Relaxed structures from a DFT study of the bcc Mo(110) / 7.8 N atoms per nm² / fcc Cu(111) junction

They can include metastable forms and reference structures, such as a clean host or a free molecule. Learned potentials proposed many of the starting structures, and made any amorphous part.

The stack (Cu70Mo54N6), relaxed in r2SCAN under constraints:
130
Lattice="6.7783 0 0 -0.1807 11.4158 0 0 0 33" pbc="T T F"
Mo 2.149 0.519 6.5
Mo 6.446 1.557 6.5
Mo 3.964 2.595 6.5
Mo 1.483 3.632 6.5
Mo 5.78 4.67 6.5
Mo 3.299 5.708 6.5
Mo 0.818 6.746 6.5
Mo 5.115 7.783 6.5
Mo 2.633 8.821 6.5
Mo 0.152 9.859 6.5
Mo 4.449 10.897 6.5
Mo 0 0 8.729
Mo 4.297 1.038 8.729
Mo 1.816 2.076 8.729
Mo 6.113 3.113 8.729
Mo 3.632 4.151 8.729
Mo 1.15 5.189 8.729
Mo 5.447 6.227 8.729
Mo 2.966 7.265 8.729
Mo 0.485 8.302 8.729
Mo 4.782 9.34 8.729
Mo 2.301 10.378 8.729
Mo 2.142 0.511 10.928
Mo 3.987 2.598 10.949
Mo 1.487 3.635 10.943
Mo 0.827 6.744 10.944
Mo 2.673 8.806 10.933
Mo 0.106 9.883 10.914
Mo 6.449 1.557 10.954
Mo 5.791 4.673 10.988
Mo 3.292 5.706 10.979
Mo 5.108 7.785 10.997
Mo 4.448 10.892 10.961
Mo 0.541 8.342 13.034
Mo 2.198 10.332 13.045
Mo 1.875 2.107 13.117
Mo 4.309 1.012 13.168
Mo 6.119 3.053 13.235
Mo 3.658 4.144 13.21
Mo 1.14 5.154 13.237
Mo 5.413 6.19 13.207
Mo 0.038 0.072 13.277
Mo 2.942 7.247 13.314
Mo 4.782 9.386 13.306
N 3.559 10.701 14.549
N 6.068 8.352 14.632
Mo 2.19 0.545 15.296
N 6.17 2.913 15.298
N 1.108 5.067 15.3
Mo 0.74 7.031 15.336
N 0.235 0.373 15.4
N 2.743 7.246 15.384
Mo 4.236 2.48 15.486
Mo 1.323 3.105 15.46
Mo 5.781 4.904 15.506
Mo 3.177 5.266 15.556
Mo 5.079 0.123 15.732
Mo 2.703 9.241 15.667
Mo 0.141 9.799 15.709
Mo 4.713 7.555 15.78
Cu 0.728 0.506 17.716
Cu 2.632 2.095 17.66
Cu 4.589 3.805 17.815
Cu 6.212 7.848 17.847
Cu 3.069 11.078 17.769
Cu 0.199 2.974 17.908
Cu 2.198 4.516 17.918
Cu 6.636 5.45 17.942
Cu 4.24 6.167 17.946
Cu 1.848 7.006 17.899
Cu 5.529 10.249 17.94
Cu 5.061 1.375 17.974
Cu 3.733 8.638 17.993
Cu 1.281 9.432 17.968
Cu 6.189 0.267 19.933
Cu 1.318 1.875 19.863
Cu 3.245 3.479 19.932
Cu 1.653 10.868 19.934
Cu 3.702 1.064 19.951
Cu 5.643 2.707 19.972
Cu 0.809 4.319 19.98
Cu 5.179 5.121 19.989
Cu 2.75 5.931 19.961
Cu 0.333 6.783 19.98
Cu 4.682 7.579 19.982
Cu 2.23 8.4 20.006
Cu 6.549 9.22 19.988
Cu 4.087 10.068 19.987
Cu 4.772 0.02 22.023
Cu 2.322 0.827 22.015
Cu 6.689 1.642 22.002
Cu 4.246 2.448 22.028
Cu 1.818 3.259 22.007
Cu 6.166 4.079 22.045
Cu 3.729 4.888 22.023
Cu 1.301 5.71 22.033
Cu 5.648 6.526 22.034
Cu 3.211 7.338 22.032
Cu 0.771 8.163 22.042
Cu 5.106 8.983 22.033
Cu 2.669 9.803 22.037
Cu 0.24 10.615 22.021
Cu 0.91 0.583 24.083
Cu 5.255 1.398 24.083
Cu 2.821 2.214 24.083
Cu 0.388 3.029 24.083
Cu 4.732 3.844 24.083
Cu 2.298 4.66 24.083
Cu 6.643 5.475 24.083
Cu 4.209 6.291 24.083
Cu 1.776 7.106 24.083
Cu 6.12 7.921 24.083
Cu 3.686 8.737 24.083
Cu 1.253 9.552 24.083
Cu 5.597 10.368 24.083
Cu 3.164 11.183 24.083
Cu 6.258 0.348 26.148
Cu 3.824 1.164 26.148
Cu 1.391 1.979 26.148
Cu 5.735 2.795 26.148
Cu 3.301 3.61 26.148
Cu 0.868 4.425 26.148
Cu 5.212 5.241 26.148
Cu 2.779 6.056 26.148
Cu 0.345 6.872 26.148
Cu 4.689 7.687 26.148
Cu 2.256 8.502 26.148
Cu 6.6 9.318 26.148
Cu 4.167 10.133 26.148
Cu 1.733 10.949 26.148

The stack (Cu70Mo54N6), relaxed in r2SCAN under constraints:
130
Lattice="6.7783 0 0 -0.1807 11.4158 0 0 0 33" pbc="T T F"
Mo 2.149 0.519 6.5
Mo 6.446 1.557 6.5
Mo 3.964 2.595 6.5
Mo 1.483 3.632 6.5
Mo 5.78 4.67 6.5
Mo 3.299 5.708 6.5
Mo 0.818 6.746 6.5
Mo 5.115 7.783 6.5
Mo 2.633 8.821 6.5
Mo 0.152 9.859 6.5
Mo 4.449 10.897 6.5
Mo 0 0 8.729
Mo 4.297 1.038 8.729
Mo 1.816 2.076 8.729
Mo 6.113 3.113 8.729
Mo 3.632 4.151 8.729
Mo 1.15 5.189 8.729
Mo 5.447 6.227 8.729
Mo 2.966 7.265 8.729
Mo 0.485 8.302 8.729
Mo 4.782 9.34 8.729
Mo 2.301 10.378 8.729
Mo 6.434 1.548 10.923
Mo 1.504 3.631 10.947
Mo 0.194 9.844 10.931
Mo 4.398 10.908 10.929
Mo 2.139 0.504 10.968
Mo 3.965 2.594 10.953
Mo 5.779 4.681 10.952
Mo 3.299 5.717 10.977
Mo 0.822 6.749 10.974
Mo 5.124 7.776 10.966
Mo 2.625 8.821 11.007
Mo 4.853 9.393 13.033
Mo 6.488 11.364 13.045
Mo 6.177 3.112 13.108
Mo 1.845 2.047 13.161
Mo 3.657 4.136 13.219
Mo 1.168 5.192 13.19
Mo 5.446 6.201 13.203
Mo 2.942 7.248 13.248
Mo 4.302 1.095 13.278
Mo 0.437 8.264 13.328
Mo 2.283 10.4 13.334
N 1.192 0.329 14.576
N 3.577 9.183 14.583
Mo 6.415 1.613 15.239
N 3.786 3.937 15.293
N 4.5 1.297 15.429
Mo 5.713 4.285 15.353
Mo 5.004 7.867 15.36
N 0.192 8.27 15.411
Mo 1.857 3.523 15.473
Mo 3.343 5.918 15.481
Mo 0.801 6.352 15.534
Mo 4.422 10.714 15.644
Mo 2.555 1.103 15.747
Mo 0.175 10.256 15.682
Mo 2.186 8.614 15.82
N 0.521 4.646 16.562
Cu 4.966 1.582 17.668
Cu 0.735 0.756 17.752
Cu 0.072 3.13 17.751
Cu 4.427 4.064 17.808
Cu 4.101 6.59 17.847
Cu 2.103 4.909 17.878
Cu 6.37 5.737 17.928
Cu 6.081 8.172 17.893
Cu 3.677 8.98 17.879
Cu 2.544 2.432 17.971
Cu 1.707 7.3 18.016
Cu 1.206 9.764 18.022
Cu 5.534 10.581 17.975
Cu 3.025 11.335 17.965
Cu 6.508 1.839 19.856
Cu 4.081 2.657 19.91
Cu 5.969 4.284 19.923
Cu 3.547 5.123 19.905
Cu 4.636 0.234 19.964
Cu 2.166 1.022 19.969
Cu 1.603 3.495 19.964
Cu 1.11 5.923 20.001
Cu 5.489 6.767 19.97
Cu 3.091 7.575 20.008
Cu 0.646 8.374 20.02
Cu 5.003 9.205 20.008
Cu 2.585 9.991 20.038
Cu 0.13 10.829 20.01
Cu 6.057 0.477 22.022
Cu 3.617 1.286 22.019
Cu 1.169 2.095 22.012
Cu 5.523 2.904 21.999
Cu 3.091 3.721 22.003
Cu 0.641 4.533 22.038
Cu 4.997 5.349 22.004
Cu 2.574 6.16 22.026
Cu 4.496 7.801 22.048
Cu 0.138 6.984 22.054
Cu 2.06 8.611 22.065
Cu 6.409 9.436 22.057
Cu 3.982 10.258 22.058
Cu 1.542 11.067 22.053
Cu 0.702 0.703 24.09
Cu 5.047 1.518 24.09
Cu 2.613 2.334 24.09
Cu 0.179 3.149 24.09
Cu 4.524 3.964 24.09
Cu 2.09 4.78 24.09
Cu 6.435 5.595 24.09
Cu 4.001 6.411 24.09
Cu 1.567 7.226 24.09
Cu 5.912 8.042 24.09
Cu 3.478 8.857 24.09
Cu 1.044 9.672 24.09
Cu 5.389 10.488 24.09
Cu 2.955 11.303 24.09
Cu 4.567 0.122 26.155
Cu 2.133 0.937 26.155
Cu 6.478 1.753 26.155
Cu 4.044 2.568 26.155
Cu 1.61 3.383 26.155
Cu 5.955 4.199 26.155
Cu 3.521 5.014 26.155
Cu 1.087 5.83 26.155
Cu 5.432 6.645 26.155
Cu 2.998 7.461 26.155
Cu 0.564 8.276 26.155
Cu 4.909 9.091 26.155
Cu 2.475 9.907 26.155
Cu 0.041 10.722 26.155

The stack (Cu70Mo54N6), relaxed in r2SCAN under constraints:
130
Lattice="6.7783 0 0 -0.1807 11.4158 0 0 0 33" pbc="T T F"
Mo 2.149 0.519 6.5
Mo 6.446 1.557 6.5
Mo 3.964 2.595 6.5
Mo 1.483 3.632 6.5
Mo 5.78 4.67 6.5
Mo 3.299 5.708 6.5
Mo 0.818 6.746 6.5
Mo 5.115 7.783 6.5
Mo 2.633 8.821 6.5
Mo 0.152 9.859 6.5
Mo 4.449 10.897 6.5
Mo 0 0 8.729
Mo 4.297 1.038 8.729
Mo 1.816 2.076 8.729
Mo 6.113 3.113 8.729
Mo 3.632 4.151 8.729
Mo 1.15 5.189 8.729
Mo 5.447 6.227 8.729
Mo 2.966 7.265 8.729
Mo 0.485 8.302 8.729
Mo 4.782 9.34 8.729
Mo 2.301 10.378 8.729
Mo 6.435 1.548 10.924
Mo 1.505 3.631 10.949
Mo 0.197 9.845 10.93
Mo 4.399 10.909 10.927
Mo 2.14 0.505 10.968
Mo 3.966 2.595 10.954
Mo 5.781 4.68 10.952
Mo 3.299 5.717 10.977
Mo 0.824 6.748 10.976
Mo 5.125 7.774 10.964
Mo 2.626 8.82 11.005
Mo 4.857 9.393 13.025
Mo 6.489 11.364 13.046
Mo 6.177 3.11 13.107
Mo 1.845 2.046 13.165
Mo 3.662 4.138 13.222
Mo 1.169 5.19 13.193
Mo 5.448 6.199 13.202
Mo 4.301 1.094 13.278
Mo 2.944 7.248 13.252
Mo 0.437 8.264 13.327
Mo 2.281 10.402 13.331
N 1.19 0.332 14.579
N 3.573 9.169 14.56
Mo 6.41 1.615 15.243
N 3.793 3.937 15.292
N 4.496 1.293 15.422
Mo 5.721 4.274 15.361
Mo 5.004 7.865 15.356
N 0.191 8.268 15.412
Mo 1.871 3.518 15.48
Mo 3.347 5.92 15.49
Mo 0.799 6.349 15.535
Mo 4.421 10.706 15.622
Mo 0.175 10.255 15.681
Mo 2.555 1.094 15.756
Mo 2.186 8.618 15.807
N 0.536 4.638 16.556
Cu 4.989 1.574 17.687
Cu 0.748 0.748 17.772
Cu 0.111 3.116 17.758
Cu 4.447 4.06 17.835
Cu 2.123 4.897 17.894
Cu 6.393 5.711 17.942
Cu 4.121 6.567 17.865
Cu 6.098 8.149 17.881
Cu 3.693 8.96 17.855
Cu 2.579 2.42 17.981
Cu 1.73 7.289 18
Cu 1.213 9.751 18.012
Cu 5.541 10.554 17.959
Cu 3.044 11.315 17.964
Cu 6.099 0.567 19.936
Cu 3.677 1.361 19.95
Cu 5.555 2.987 19.867
Cu 1.189 2.182 19.965
Cu 3.128 3.81 19.969
Cu 0.702 4.61 19.96
Cu 5.048 5.426 19.977
Cu 2.662 6.234 20.005
Cu 0.217 7.061 19.982
Cu 4.586 7.886 19.973
Cu 2.17 8.701 20.006
Cu 6.487 9.521 20.011
Cu 4.049 10.323 20.005
Cu 1.576 11.179 20.001
Cu 4.681 0.317 22.033
Cu 2.248 1.142 22.036
Cu 6.578 1.95 22.021
Cu 4.164 2.761 22.01
Cu 1.722 3.573 22.033
Cu 6.067 4.378 22.019
Cu 1.205 6.012 22.041
Cu 5.554 6.826 22.041
Cu 3.129 7.644 22.045
Cu 0.69 8.461 22.041
Cu 2.591 10.106 22.048
Cu 0.148 10.928 22.044
Cu 3.643 5.196 22.055
Cu 5.033 9.276 22.052
Cu 3.257 0.077 24.093
Cu 0.824 0.893 24.093
Cu 5.168 1.708 24.093
Cu 2.734 2.524 24.093
Cu 0.301 3.339 24.093
Cu 4.645 4.154 24.093
Cu 2.212 4.97 24.093
Cu 6.556 5.785 24.093
Cu 4.122 6.601 24.093
Cu 1.689 7.416 24.093
Cu 6.033 8.231 24.093
Cu 3.6 9.047 24.093
Cu 1.166 9.862 24.093
Cu 5.51 10.678 24.093
Cu 6.171 0.658 26.159
Cu 3.738 1.474 26.159
Cu 1.304 2.289 26.159
Cu 5.648 3.105 26.159
Cu 3.215 3.92 26.159
Cu 0.781 4.735 26.159
Cu 5.125 5.551 26.159
Cu 2.692 6.366 26.159
Cu 0.258 7.182 26.159
Cu 4.603 7.997 26.159
Cu 2.169 8.813 26.159
Cu 6.513 9.628 26.159
Cu 4.08 10.443 26.159
Cu 1.646 11.259 26.159

The stack (Cu70Mo54N6), relaxed in r2SCAN under constraints:
130
Lattice="6.7783 0 0 -0.1807 11.4158 0 0 0 33" pbc="T T F"
Mo 2.149 0.519 6.5
Mo 6.446 1.557 6.5
Mo 3.964 2.595 6.5
Mo 1.483 3.632 6.5
Mo 5.78 4.67 6.5
Mo 3.299 5.708 6.5
Mo 0.818 6.746 6.5
Mo 5.115 7.783 6.5
Mo 2.633 8.821 6.5
Mo 0.152 9.859 6.5
Mo 4.449 10.897 6.5
Mo 0 0 8.729
Mo 4.297 1.038 8.729
Mo 1.816 2.076 8.729
Mo 6.113 3.113 8.729
Mo 3.632 4.151 8.729
Mo 1.15 5.189 8.729
Mo 5.447 6.227 8.729
Mo 2.966 7.265 8.729
Mo 0.485 8.302 8.729
Mo 4.782 9.34 8.729
Mo 2.301 10.378 8.729
Mo 2.172 0.512 10.95
Mo 0.802 6.75 10.927
Mo 2.663 8.817 10.946
Mo 0.181 9.869 10.921
Mo 6.463 1.561 10.965
Mo 3.942 2.59 10.959
Mo 1.451 3.622 10.954
Mo 5.739 4.666 10.961
Mo 3.28 5.71 10.968
Mo 5.096 7.772 10.958
Mo 4.487 10.885 10.953
Mo 1.046 5.202 13.106
Mo 0.497 8.332 13.072
Mo 4.357 0.984 13.194
Mo 5.986 3.09 13.206
Mo 3.511 4.185 13.2
Mo 5.414 6.256 13.236
Mo 2.921 7.308 13.237
Mo 4.872 9.334 13.2
Mo 2.427 10.379 13.172
Mo -0.098 11.383 13.179
Mo 1.839 2.053 13.262
N -0.077 5.744 14.928
N 1.447 7.938 14.912
N 4.193 6.874 14.97
N 3.199 4.375 15.21
N 5.839 3.266 15.276
Mo 6.614 1.336 15.377
N 1.846 2.058 15.38
Mo 3.936 2.39 15.387
Mo 1.005 3.897 15.359
Mo 0.515 9.824 15.418
Mo 2.446 0.168 15.463
Mo 4.763 10.772 15.481
Mo 6.136 7.588 15.606
Mo 3.311 8.711 15.586
Mo 2.171 6.139 15.693
Mo 4.953 5.073 15.855
Cu -0.094 11.214 17.642
Cu 4.389 0.673 17.663
Cu 4.81 9.445 17.729
Cu 2.369 10.289 17.705
Cu 1.967 1.471 17.827
Cu 6.317 2.242 17.94
Cu 0.818 6.291 17.907
Cu 0.405 8.703 17.87
Cu 3.891 3.09 17.976
Cu 1.421 3.908 17.999
Cu 3.325 5.461 18.019
Cu 5.194 7.026 17.954
Cu 2.779 7.833 17.975
Cu 5.816 4.622 18.141
Cu 2.994 0.344 19.841
Cu 5.238 10.957 19.794
Cu 0.556 1.138 19.908
Cu 5.739 8.517 19.941
Cu 3.328 9.329 19.894
Cu 0.897 10.146 19.856
Cu 4.882 1.966 19.963
Cu 2.443 2.786 19.981
Cu 1.893 5.271 20.029
Cu 1.373 7.706 20
Cu 0.027 3.578 20.073
Cu 4.334 4.431 20.071
Cu 6.255 6.078 20.06
Cu 3.823 6.886 20.051
Cu 1.56 0.107 21.982
Cu 5.899 0.916 21.996
Cu 3.453 1.727 22.015
Cu 4.319 8.295 22.034
Cu 1.894 9.103 22.007
Cu 6.236 9.918 21.979
Cu 3.811 10.724 21.969
Cu 1.024 2.529 22.054
Cu 5.351 3.357 22.065
Cu 2.904 4.181 22.058
Cu 0.481 5.004 22.073
Cu 4.826 5.827 22.081
Cu 2.391 6.651 22.063
Cu -0.037 7.476 22.055
Cu 4.458 0.692 24.09
Cu 2.024 1.508 24.09
Cu 6.369 2.323 24.09
Cu 3.935 3.139 24.09
Cu 1.501 3.954 24.09
Cu 5.846 4.769 24.09
Cu 3.412 5.585 24.09
Cu 0.978 6.4 24.09
Cu 5.323 7.216 24.09
Cu 2.889 8.031 24.09
Cu 0.456 8.847 24.09
Cu 4.8 9.662 24.09
Cu 2.366 10.477 24.09
Cu -0.067 11.293 24.09
Cu 3.027 0.458 26.155
Cu 0.594 1.273 26.155
Cu 4.938 2.089 26.155
Cu 2.504 2.904 26.155
Cu 0.071 3.72 26.155
Cu 4.415 4.535 26.155
Cu 1.982 5.351 26.155
Cu 6.326 6.166 26.155
Cu 3.892 6.981 26.155
Cu 1.459 7.797 26.155
Cu 5.803 8.612 26.155
Cu 3.369 9.428 26.155
Cu 0.936 10.243 26.155
Cu 5.28 11.058 26.155

The stack (Cu70Mo54N6), relaxed in r2SCAN under constraints:
130
Lattice="6.7783 0 0 -0.1807 11.4158 0 0 0 33" pbc="T T F"
Mo 2.149 0.519 6.5
Mo 6.446 1.557 6.5
Mo 3.964 2.595 6.5
Mo 1.483 3.632 6.5
Mo 5.78 4.67 6.5
Mo 3.299 5.708 6.5
Mo 0.818 6.746 6.5
Mo 5.115 7.783 6.5
Mo 2.633 8.821 6.5
Mo 0.152 9.859 6.5
Mo 4.449 10.897 6.5
Mo 0 0 8.729
Mo 4.297 1.038 8.729
Mo 1.816 2.076 8.729
Mo 6.113 3.113 8.729
Mo 3.632 4.151 8.729
Mo 1.15 5.189 8.729
Mo 5.447 6.227 8.729
Mo 2.966 7.265 8.729
Mo 0.485 8.302 8.729
Mo 4.782 9.34 8.729
Mo 2.301 10.378 8.729
Mo 6.435 1.548 10.924
Mo 1.505 3.632 10.949
Mo 0.196 9.845 10.93
Mo 4.399 10.909 10.928
Mo 2.139 0.505 10.968
Mo 3.966 2.595 10.954
Mo 5.781 4.68 10.952
Mo 3.299 5.717 10.977
Mo 0.824 6.748 10.975
Mo 5.125 7.774 10.965
Mo 2.625 8.821 11.005
Mo 4.856 9.393 13.026
Mo 6.488 11.364 13.046
Mo 6.177 3.11 13.108
Mo 1.845 2.046 13.165
Mo 3.662 4.138 13.221
Mo 1.169 5.19 13.192
Mo 5.447 6.2 13.202
Mo 4.301 1.094 13.278
Mo 2.943 7.247 13.251
Mo 0.437 8.264 13.326
Mo 2.282 10.402 13.331
N 1.19 0.332 14.579
N 3.575 9.173 14.565
Mo 6.41 1.615 15.243
N 3.792 3.938 15.292
N 4.496 1.293 15.422
Mo 5.719 4.276 15.361
Mo 5.004 7.867 15.357
N 0.191 8.269 15.411
Mo 1.869 3.519 15.478
Mo 3.346 5.92 15.491
Mo 0.799 6.35 15.536
Mo 4.421 10.708 15.628
Mo 0.177 10.256 15.682
Mo 2.555 1.095 15.756
Mo 2.187 8.618 15.809
N 0.534 4.639 16.557
Cu 4.987 1.575 17.684
Cu 0.747 0.748 17.77
Cu 0.107 3.116 17.755
Cu 4.444 4.061 17.83
Cu 2.121 4.9 17.89
Cu 6.392 5.714 17.939
Cu 4.12 6.569 17.862
Cu 6.097 8.151 17.881
Cu 3.692 8.961 17.857
Cu 2.575 2.421 17.977
Cu 1.729 7.291 17.999
Cu 1.213 9.751 18.012
Cu 5.541 10.554 17.959
Cu 3.043 11.316 17.962
Cu 6.098 0.571 19.936
Cu 3.671 1.365 19.95
Cu 5.55 2.99 19.868
Cu 1.181 2.184 19.964
Cu 3.121 3.811 19.965
Cu 0.697 4.614 19.963
Cu 5.049 5.428 19.975
Cu 2.662 6.232 20.005
Cu 0.217 7.063 19.985
Cu 4.587 7.887 19.979
Cu 2.172 8.702 20.013
Cu 6.49 9.526 20.017
Cu 4.051 10.327 20.009
Cu 1.576 11.184 20.004
Cu 0.752 0.796 22.045
Cu 5.104 1.611 22.019
Cu 2.662 2.415 22.026
Cu 0.216 3.236 22.026
Cu 4.578 4.041 22.02
Cu 2.143 4.858 22.049
Cu 6.49 5.678 22.042
Cu 4.07 6.494 22.046
Cu 1.634 7.308 22.047
Cu 3.023 11.394 22.043
Cu 5.989 8.131 22.054
Cu 3.564 8.939 22.062
Cu 1.126 9.758 22.058
Cu 5.462 10.585 22.053
Cu 4.623 0.215 24.097
Cu 2.189 1.031 24.097
Cu 6.534 1.846 24.097
Cu 4.1 2.661 24.097
Cu 1.666 3.477 24.097
Cu 6.011 4.292 24.097
Cu 3.577 5.108 24.097
Cu 1.144 5.923 24.097
Cu 5.488 6.738 24.097
Cu 3.054 7.554 24.097
Cu 0.621 8.369 24.097
Cu 4.965 9.185 24.097
Cu 2.532 10 24.097
Cu 0.098 10.816 24.097
Cu 6.054 0.45 26.162
Cu 3.62 1.265 26.162
Cu 1.186 2.08 26.162
Cu 5.531 2.896 26.162
Cu 3.097 3.711 26.162
Cu 0.663 4.527 26.162
Cu 5.008 5.342 26.162
Cu 2.574 6.157 26.162
Cu 0.141 6.973 26.162
Cu 4.485 7.788 26.162
Cu 2.051 8.604 26.162
Cu 6.396 9.419 26.162
Cu 3.962 10.235 26.162
Cu 1.529 11.05 26.162

The stack (Cu70Mo55N6), relaxed in r2SCAN under constraints:
131
Lattice="6.7783 0 0 -0.1807 11.4158 0 0 0 33" pbc="T T F"
Mo 2.149 0.519 6.5
Mo 6.446 1.557 6.5
Mo 3.964 2.595 6.5
Mo 1.483 3.632 6.5
Mo 5.78 4.67 6.5
Mo 3.299 5.708 6.5
Mo 0.818 6.746 6.5
Mo 5.115 7.783 6.5
Mo 2.633 8.821 6.5
Mo 0.152 9.859 6.5
Mo 4.449 10.897 6.5
Mo 0 0 8.729
Mo 4.297 1.038 8.729
Mo 1.816 2.076 8.729
Mo 6.113 3.113 8.729
Mo 3.632 4.151 8.729
Mo 1.15 5.189 8.729
Mo 5.447 6.227 8.729
Mo 2.966 7.265 8.729
Mo 0.485 8.302 8.729
Mo 4.782 9.34 8.729
Mo 2.301 10.378 8.729
Mo 3.946 2.606 10.95
Mo 5.774 4.669 10.948
Mo 0.823 6.746 10.935
Mo 5.127 7.769 10.944
Mo 0.164 9.861 10.95
Mo 4.453 10.897 10.948
Mo 2.135 0.524 10.96
Mo 6.443 1.568 10.955
Mo 1.473 3.638 10.954
Mo 3.299 5.714 10.966
Mo 2.643 8.83 10.961
Mo 4.277 1.069 13.134
Mo 1.796 2.101 13.244
Mo 6.068 3.126 13.192
Mo 3.633 4.162 13.198
Mo 1.132 5.185 13.18
Mo 5.47 6.241 13.184
Mo 2.969 7.212 13.171
Mo 0.539 8.278 13.186
Mo 4.81 9.306 13.167
Mo 2.3 10.396 13.213
Mo 6.596 11.41 13.202
N 6.68 0.035 15.207
N 4.807 9.29 15.179
N 1.773 2.073 15.277
Mo 5.756 4.699 15.421
Mo 3.269 5.719 15.433
Mo 2.808 8.838 15.357
Mo 4.467 11.282 15.418
Mo 3.751 2.485 15.452
Mo 1.48 4.036 15.519
Mo 0.874 6.774 15.528
Mo 6.501 1.962 15.623
Mo 5.093 7.36 15.618
Mo -0.008 9.486 15.553
Mo 1.905 0.15 15.703
N 5.23 3.193 16.601
N 1.292 8.451 16.578
N 3.075 10.448 16.632
Cu 6.349 5.972 17.837
Cu 0.123 3.528 17.914
Cu 4.349 4.391 17.895
Cu 1.992 5.176 17.865
Cu 3.94 6.787 17.932
Cu 4.991 1.809 17.988
Cu 2.496 2.72 17.975
Cu 5.86 8.381 18.038
Cu 3.109 0.311 18.107
Cu 0.665 1.053 18.061
Cu 3.515 9.211 18.102
Cu 0.977 10.043 18.056
Cu 5.419 10.841 18.067
Cu 1.556 7.544 18.197
Cu 5.466 3.3 20.029
Cu 3.036 4.112 20.031
Cu 0.601 4.926 19.986
Cu 4.956 5.713 20.013
Cu 1.648 0.018 20.117
Cu 5.982 0.849 20.098
Cu 3.551 1.678 20.077
Cu 1.108 2.489 20.066
Cu 2.54 6.515 20.106
Cu 0.072 7.328 20.112
Cu 4.431 8.15 20.094
Cu 2.008 8.993 20.136
Cu 6.347 9.782 20.111
Cu 3.919 10.623 20.133
Cu 2.126 1.423 22.143
Cu 6.472 2.237 22.14
Cu 4.047 3.05 22.128
Cu 1.615 3.867 22.115
Cu 5.967 4.675 22.117
Cu 3.535 5.48 22.14
Cu 1.092 6.29 22.148
Cu 5.426 7.106 22.142
Cu 4.559 0.604 22.159
Cu 2.998 7.926 22.166
Cu 0.56 8.74 22.164
Cu 4.905 9.56 22.161
Cu 2.469 10.384 22.172
Cu 0.029 11.198 22.153
Cu 3.141 0.356 24.203
Cu 0.708 1.172 24.203
Cu 5.052 1.987 24.203
Cu 2.618 2.803 24.203
Cu 0.185 3.618 24.203
Cu 4.529 4.433 24.203
Cu 2.096 5.249 24.203
Cu 6.44 6.064 24.203
Cu 4.006 6.88 24.203
Cu 1.573 7.695 24.203
Cu 5.917 8.51 24.203
Cu 3.484 9.326 24.203
Cu 1.05 10.141 24.203
Cu 5.394 10.957 24.203
Cu 1.711 0.122 26.268
Cu 6.055 0.937 26.268
Cu 3.622 1.753 26.268
Cu 1.188 2.568 26.268
Cu 5.532 3.384 26.268
Cu 3.099 4.199 26.268
Cu 0.665 5.014 26.268
Cu 5.009 5.83 26.268
Cu 2.576 6.645 26.268
Cu 0.142 7.461 26.268
Cu 4.487 8.276 26.268
Cu 2.053 9.092 26.268
Cu 6.397 9.907 26.268
Cu 3.964 10.722 26.268
